Relaxed structures: Fm-3m Ni(100) on Pm-3m TbMg(100)

5 cells of Ni(100) on 2 of TbMg(100), with [031] along [011]; the film is strained by −2.3% and −2.3% in the plane and +2.5% along its normal. The learned potential PET-MAD placed the film on the substrate, for up to three pairs of terminations. DFT then relaxed up to 6 Å on each side of the interface, with the rest of the substrate held and the rest of the film rigid, and the same atoms of each slab alone.

The interface (Mg8Ni35Tb8), relaxed in r2SCAN+rVV10:
51
Lattice="3.7885 3.7885 0 -3.7885 3.7885 0 0 0 40.32" pbc="T T F"
Mg 1.894 1.894 7.015
Mg 1.894 5.682 7.015
Tb -0.002 3.788 8.968
Tb 3.786 3.788 8.968
Mg -1.893 1.894 10.884
Mg -1.893 5.682 10.884
Tb 0 0 12.765
Tb 0 3.788 12.765
Mg -1.894 1.894 14.659
Mg 1.894 1.894 14.659
Tb 0 3.785 16.547
Tb 0 7.576 16.547
Mg -1.891 5.677 18.379
Mg 1.889 5.678 18.44
Tb -0.002 3.764 20.498
Tb 3.787 3.789 20.498
Ni -1.867 1.96 22.298
Ni 0.418 1.273 22.662
Ni 1.24 3.476 22.682
Ni -1.166 4.243 22.68
Ni -0.347 6.447 22.704
Ni 1.923 1.963 24.441
Ni -0.371 2.731 24.376
Ni -2.626 3.454 24.381
Ni 2.702 4.266 24.381
Ni 0.441 4.98 24.385
Ni 0.41 1.207 26.171
Ni -1.859 1.963 26.168
Ni 1.174 3.482 26.17
Ni -1.104 4.232 26.17
Ni -0.34 6.506 26.169
Ni 1.929 1.963 27.947
Ni -0.344 2.72 27.947
Ni -2.617 3.478 27.947
Ni 2.687 4.236 27.947
Ni 0.414 4.993 27.947
Ni 0.414 1.205 29.726
Ni -1.859 1.963 29.726
Ni 1.171 3.478 29.726
Ni -1.102 4.236 29.726
Ni -0.344 6.509 29.726
Ni 1.929 1.963 31.505
Ni -0.344 2.72 31.505
Ni -2.617 3.478 31.505
Ni 2.687 4.236 31.505
Ni 0.414 4.993 31.505
Ni 0.414 1.205 33.283
Ni -1.859 1.963 33.283
Ni 1.171 3.478 33.283
Ni -1.102 4.236 33.283
Ni -0.344 6.509 33.283

The strained slab of Fm-3m Ni(100) alone (Ni35), relaxed in r2SCAN+rVV10:
35
Lattice="3.7885 3.7885 0 -3.7885 3.7885 0 0 0 24" pbc="T T F"
Ni 0.412 1.202 6.703
Ni -1.861 1.96 6.703
Ni 1.17 3.475 6.703
Ni -1.103 4.233 6.703
Ni -0.345 6.506 6.703
Ni 1.928 1.96 8.429
Ni -0.345 2.718 8.429
Ni -2.618 3.475 8.429
Ni 2.685 4.233 8.429
Ni 0.412 4.991 8.429
Ni 0.412 1.202 10.219
Ni -1.861 1.96 10.219
Ni 1.17 3.475 10.219
Ni -1.103 4.233 10.219
Ni -0.345 6.506 10.219
Ni 1.928 1.96 12
Ni -0.345 2.718 12
Ni -2.618 3.475 12
Ni 2.685 4.233 12
Ni 0.412 4.991 12
Ni 0.412 1.202 13.779
Ni -1.861 1.96 13.779
Ni 1.17 3.475 13.779
Ni -1.103 4.233 13.779
Ni -0.345 6.506 13.779
Ni 1.928 1.96 15.557
Ni -0.345 2.718 15.557
Ni -2.618 3.475 15.557
Ni 2.685 4.233 15.557
Ni 0.412 4.991 15.557
Ni 0.412 1.202 17.336
Ni -1.861 1.96 17.336
Ni 1.17 3.475 17.336
Ni -1.103 4.233 17.336
Ni -0.345 6.506 17.336

The interface (Mg8Ni35Tb8), relaxed in r2SCAN+rVV10:
51
Lattice="3.7885 3.7885 0 -3.7885 3.7885 0 0 0 38.4" pbc="T T F"
Tb -0.003 3.79 6.742
Tb 3.786 3.79 6.742
Mg -1.895 1.897 8.581
Mg 1.894 1.897 8.581
Tb -0.004 3.791 10.484
Tb 3.785 3.791 10.484
Mg -1.894 1.894 12.385
Mg 1.894 1.894 12.385
Tb 0 0 14.279
Tb 0 3.788 14.279
Mg 1.731 1.789 16.21
Mg -1.724 2.006 16.21
Tb 0.233 4.136 18.146
Tb -0.222 7.242 18.145
Mg 1.44 1.592 19.241
Mg -1.427 2.209 19.24
Ni -0.373 0.748 20.989
Ni 0.39 3.057 20.988
Ni -1.885 3.797 21.065
Ni 1.075 5.266 21.059
Ni -1.058 6.117 21.056
Ni 1.14 1.534 22.771
Ni -1.122 2.272 22.771
Ni 1.903 3.797 22.776
Ni -0.385 4.549 22.807
Ni 0.403 6.835 22.807
Ni -0.37 0.768 24.558
Ni 0.388 3.039 24.558
Ni -1.885 3.798 24.567
Ni 1.149 5.312 24.559
Ni -1.131 6.071 24.559
Ni 1.146 1.524 26.339
Ni -1.127 2.282 26.339
Ni 1.903 3.797 26.339
Ni -0.37 4.555 26.339
Ni 0.388 6.828 26.339
Ni -0.37 0.767 28.118
Ni 0.388 3.04 28.118
Ni -1.885 3.797 28.118
Ni 1.146 5.313 28.118
Ni -1.127 6.07 28.118
Ni 1.146 1.524 29.897
Ni -1.127 2.282 29.897
Ni 1.903 3.797 29.897
Ni -0.37 4.555 29.897
Ni 0.388 6.828 29.897
Ni -0.37 0.767 31.675
Ni 0.388 3.04 31.675
Ni -1.885 3.797 31.675
Ni 1.146 5.313 31.675
Ni -1.127 6.07 31.675
